Relaxed structures: P-3m1 TiSe2(0001) on P2/c InNbO4(110)

11 cells of TiSe2(0001) on 3 of InNbO4(110), with [14-50] along [1-1-1]; the film is strained by −0.1% and −2.7% in the plane and +1.5% along its normal. The learned potential PET-MAD placed the film on the substrate, for up to three pairs of terminations. DFT then relaxed up to 6 Å on each side of the interface, with the rest of the substrate held and the rest of the film rigid, and the same atoms of each slab alone.

The interface (30 In, 30 Nb, 120 O, 44 Se and 22 Ti atoms), relaxed in r2SCAN+rVV10:
246
Lattice="-5.2329 7.5468 0 -10.2059 -7.5468 0 0 0 43.2" pbc="T T F"
O -8.924 -6.498 6.612
O -9.011 1.048 6.612
O -3.864 1.048 6.612
O -8.449 -2.991 6.669
O -8.536 4.556 6.669
O -3.389 4.556 6.669
In -13.812 -0.965 7.242
In -8.666 -0.965 7.242
In -3.52 -0.965 7.242
Nb -8.934 -4.73 7.322
Nb -9.021 2.817 7.322
Nb -3.875 2.817 7.322
O -10.65 -4.356 7.724
O -10.737 3.191 7.724
O -5.591 3.191 7.724
O -11.954 -0.335 7.865
O -6.808 -0.335 7.865
O -1.662 -0.335 7.865
O -8.06 -4.996 8.953
O -9.681 -1.309 9.044
O -4.534 -1.309 9.044
O -8.146 2.551 8.953
O -3 2.551 8.953
O -4.621 6.237 9.044
Nb -11.351 -0.36 9.586
Nb -6.204 -0.36 9.586
Nb -1.058 -0.36 9.586
In -11.372 -4.126 9.662
In -6.225 -4.127 9.662
In -6.312 3.42 9.662
O -10.535 -6.18 9.844
O -10.622 1.367 9.844
O -5.476 1.367 9.844
O -12.3 -2.262 9.868
O -7.154 -2.261 9.868
O -7.24 5.285 9.868
O -9.578 -3.614 10.724
O -12.998 0.002 10.658
O -7.852 0.002 10.658
O -2.705 0.002 10.658
O -9.665 3.933 10.724
O -4.519 3.933 10.724
In -8.777 -5.726 10.949
Nb -13.932 -1.915 10.935
Nb -8.786 -1.915 10.935
Nb -3.639 -1.915 10.935
In -8.863 1.82 10.949
In -3.717 1.82 10.949
O -10.403 -0.932 11.453
O -5.257 -0.932 11.453
O -5.344 6.615 11.453
O -12.16 -4.7 11.617
O -7.014 -4.7 11.617
O -7.101 2.847 11.617
O -13.179 -2.026 12.657
O -8.033 -2.026 12.657
O -2.886 -2.026 12.657
O -9.743 -5.793 12.81
O -9.83 1.754 12.81
O -4.684 1.754 12.81
Nb -11.363 -4.78 13.325
In -11.406 -0.991 13.312
In -6.26 -0.991 13.312
Nb -11.449 2.767 13.325
Nb -6.303 2.767 13.325
In -6.346 6.555 13.312
O -10.606 -3.069 13.531
O -5.46 -3.069 13.531
O -5.546 4.478 13.531
O -12.403 0.854 13.565
O -7.257 0.854 13.565
O -2.11 0.854 13.565
O -7.836 -4.449 14.412
O -14.779 -0.526 14.446
O -9.633 -0.526 14.446
O -4.486 -0.526 14.446
O -7.922 3.097 14.412
O -2.776 3.097 14.412
Nb -8.789 -6.362 14.652
In -8.833 -2.604 14.664
In -3.686 -2.604 14.664
Nb -8.876 1.184 14.652
Nb -3.73 1.184 14.652
In -3.773 4.943 14.664
O -10.409 -5.349 15.167
O -10.495 2.197 15.167
O -5.349 2.197 15.167
O -12.206 -1.569 15.32
O -7.06 -1.569 15.32
O -7.146 5.977 15.32
O -13.266 1.089 16.372
O -8.119 1.089 16.372
O -2.973 1.089 16.372
O -9.83 -2.678 16.526
O -4.684 -2.678 16.526
O -4.77 4.869 16.526
In -11.406 -5.423 17.028
Nb -11.449 -1.665 17.041
Nb -6.303 -1.665 17.041
In -11.493 2.123 17.028
In -6.346 2.123 17.028
Nb -6.39 5.882 17.041
O -10.693 0.046 17.247
O -5.546 0.046 17.247
O -0.4 0.046 17.247
O -12.403 -3.578 17.28
O -7.257 -3.578 17.28
O -7.343 3.969 17.28
O -13.069 -1.335 18.128
O -7.922 -1.335 18.128
O -2.776 -1.335 18.128
O -9.633 -4.958 18.161
O -9.719 2.588 18.161
O -4.573 2.588 18.161
Nb -8.876 -3.248 18.367
In -14.066 0.511 18.38
In -8.919 0.511 18.38
In -3.773 0.511 18.38
Nb -8.963 4.299 18.367
Nb -3.816 4.299 18.367
O -10.495 -2.235 18.882
O -5.349 -2.235 18.882
O -5.436 5.312 18.882
O -12.293 1.545 19.035
O -7.146 1.545 19.035
O -2 1.545 19.035
O -8.08 -3.329 20.071
O -8.166 4.219 20.069
O -3.028 4.22 20.076
O -9.844 -7.102 20.249
O -9.931 0.44 20.244
O -4.784 0.446 20.247
In -11.468 -2.296 20.744
In -6.316 -2.291 20.743
In -6.405 5.262 20.744
Nb -11.54 1.436 20.76
Nb -6.396 1.44 20.762
Nb -1.257 1.438 20.764
O -10.667 -4.41 20.958
O -12.485 -0.476 21.042
O -7.338 -0.476 21.034
O -2.193 -0.468 21.043
O -10.748 3.135 20.955
O -5.605 3.138 20.957
O -7.936 -5.763 21.834
O -8.029 1.781 21.83
O -2.884 1.792 21.831
O -9.71 -1.844 21.863
O -4.56 -1.836 21.864
O -4.647 5.707 21.872
In -8.876 -3.899 22.025
In -8.958 3.649 22.023
In -3.824 3.653 22.044
Nb -14.125 -0.111 22.12
Nb -8.971 -0.119 22.119
Nb -3.836 -0.107 22.128
O -10.641 0.842 22.647
O -10.558 -6.696 22.654
O -12.192 -3.008 22.739
O -7.046 -3.005 22.723
O -5.506 0.85 22.654
O -7.134 4.549 22.714
O -8.377 -0.142 23.847
O -13.528 -0.124 23.852
O -3.232 -0.101 23.851
O -9.602 -3.697 23.968
O -4.561 3.842 23.986
O -9.677 3.867 23.963
Nb -6.154 -3.26 24.338
Nb -6.28 4.266 24.35
Nb -11.312 -3.285 24.357
In -11.665 0.517 24.454
In -6.529 0.533 24.482
In -1.362 0.514 24.477
O -6.887 2.561 24.941
O -11.875 -5.002 24.977
O -6.104 -1.481 25.004
O -11.918 2.552 24.961
O -6.292 6.039 25.035
O -11.311 -1.507 25.057
Se -10.311 -4.031 27.543
Se -13.158 -1.977 27.536
Se -3.801 -1.312 27.5
Se -0.531 0.097 27.521
Se -6.616 0.737 27.53
Se -3.382 2.136 27.518
Se -9.461 2.791 27.517
Se -6.182 4.186 27.546
Se -7.065 -2.702 27.567
Se -9.886 -0.624 27.55
Se -12.723 1.428 27.566
Ti -2.576 0.3 29.045
Ti -8.219 4.413 29.038
Ti -9.512 -5.842 29.094
Ti -6.244 -4.536 29.094
Ti -12.357 -3.819 29.064
Ti -9.079 -2.423 29.095
Ti -5.802 -1.117 29.076
Ti -11.918 -0.41 29.1
Ti -8.656 0.988 29.077
Ti -5.38 2.346 29.084
Ti -4.96 5.804 29.081
Se -8.271 -4.289 30.628
Se -4.991 -2.926 30.606
Se -11.109 -2.237 30.625
Se -7.824 -0.854 30.611
Se -13.947 -0.166 30.619
Se -4.582 0.506 30.6
Se -10.664 1.195 30.628
Se -1.341 1.889 30.602
Se -7.41 2.573 30.597
Se -4.163 3.949 30.604
Se -6.994 6.011 30.587
Se -10.274 -4.079 33.666
Se -7.015 -2.707 33.666
Se -13.105 -2.021 33.666
Se -3.756 -1.335 33.666
Se -9.846 -0.649 33.666
Se -0.497 0.037 33.666
Se -6.586 0.723 33.666
Se -12.676 1.409 33.666
Se -3.327 2.095 33.666
Se -9.417 2.781 33.666
Se -6.158 4.154 33.666
Ti -9.467 -5.927 35.205
Ti -6.208 -4.555 35.205
Ti -12.298 -3.869 35.205
Ti -9.039 -2.497 35.205
Ti -5.78 -1.125 35.205
Ti -11.87 -0.439 35.205
Ti -2.521 0.247 35.205
Ti -8.611 0.934 35.205
Ti -5.351 2.306 35.205
Ti -8.182 4.364 35.205
Ti -4.923 5.736 35.205
Se -11.484 -5.695 36.743
Se -8.225 -4.323 36.743
Se -4.966 -2.951 36.743
Se -11.055 -2.265 36.743
Se -7.796 -0.892 36.743
Se -13.886 -0.206 36.743
Se -4.537 0.48 36.743
Se -10.627 1.166 36.743
Se -7.368 2.538 36.743
Se -4.109 3.91 36.743
Se -6.939 5.968 36.743

The strained slab of P-3m1 TiSe2(0001) alone (44 Se and 22 Ti atoms), relaxed in r2SCAN+rVV10:
66
Lattice="-5.2329 7.5468 0 -10.2059 -7.5468 0 0 0 22.4" pbc="T T F"
Se -10.31 -4.046 6.608
Se -7.052 -2.674 6.608
Se -13.141 -1.989 6.608
Se -3.792 -1.302 6.609
Se -9.882 -0.617 6.609
Se -0.533 0.069 6.608
Se -6.623 0.756 6.608
Se -12.712 1.442 6.607
Se -3.364 2.128 6.608
Se -9.453 2.814 6.609
Se -6.195 4.186 6.608
Ti -9.521 -5.867 8.149
Ti -6.26 -4.494 8.149
Ti -5.83 -1.067 8.148
Ti -5.404 2.364 8.149
Ti -12.353 -3.808 8.151
Ti -9.092 -2.438 8.155
Ti -11.922 -0.377 8.15
Ti -2.572 0.308 8.153
Ti -8.663 0.992 8.152
Ti -8.234 4.423 8.153
Ti -4.975 5.795 8.15
Se -8.267 -4.284 9.683
Se -5.008 -2.911 9.684
Se -11.098 -2.225 9.684
Se -7.838 -0.853 9.683
Se -13.928 -0.167 9.682
Se -4.58 0.519 9.683
Se -10.67 1.205 9.683
Se -1.32 1.891 9.684
Se -7.41 2.577 9.684
Se -4.151 3.949 9.683
Se -6.981 6.008 9.684
Se -10.289 -4.054 12.672
Se -7.03 -2.682 12.672
Se -13.12 -1.996 12.672
Se -3.771 -1.31 12.672
Se -9.861 -0.624 12.672
Se -0.512 0.062 12.672
Se -6.601 0.748 12.672
Se -12.691 1.434 12.672
Se -3.342 2.12 12.672
Se -9.432 2.806 12.672
Se -6.173 4.178 12.672
Ti -9.483 -5.903 14.211
Ti -6.224 -4.53 14.211
Ti -12.313 -3.844 14.211
Ti -9.054 -2.472 14.211
Ti -5.795 -1.1 14.211
Ti -11.885 -0.414 14.211
Ti -2.536 0.272 14.211
Ti -8.626 0.958 14.211
Ti -5.367 2.33 14.211
Ti -8.197 4.388 14.211
Ti -4.938 5.761 14.211
Se -11.499 -5.67 15.749
Se -8.24 -4.298 15.749
Se -4.981 -2.926 15.749
Se -11.07 -2.24 15.749
Se -7.811 -0.868 15.749
Se -13.901 -0.182 15.749
Se -4.552 0.504 15.749
Se -10.642 1.191 15.749
Se -7.383 2.563 15.749
Se -4.124 3.935 15.749
Se -6.954 5.993 15.749
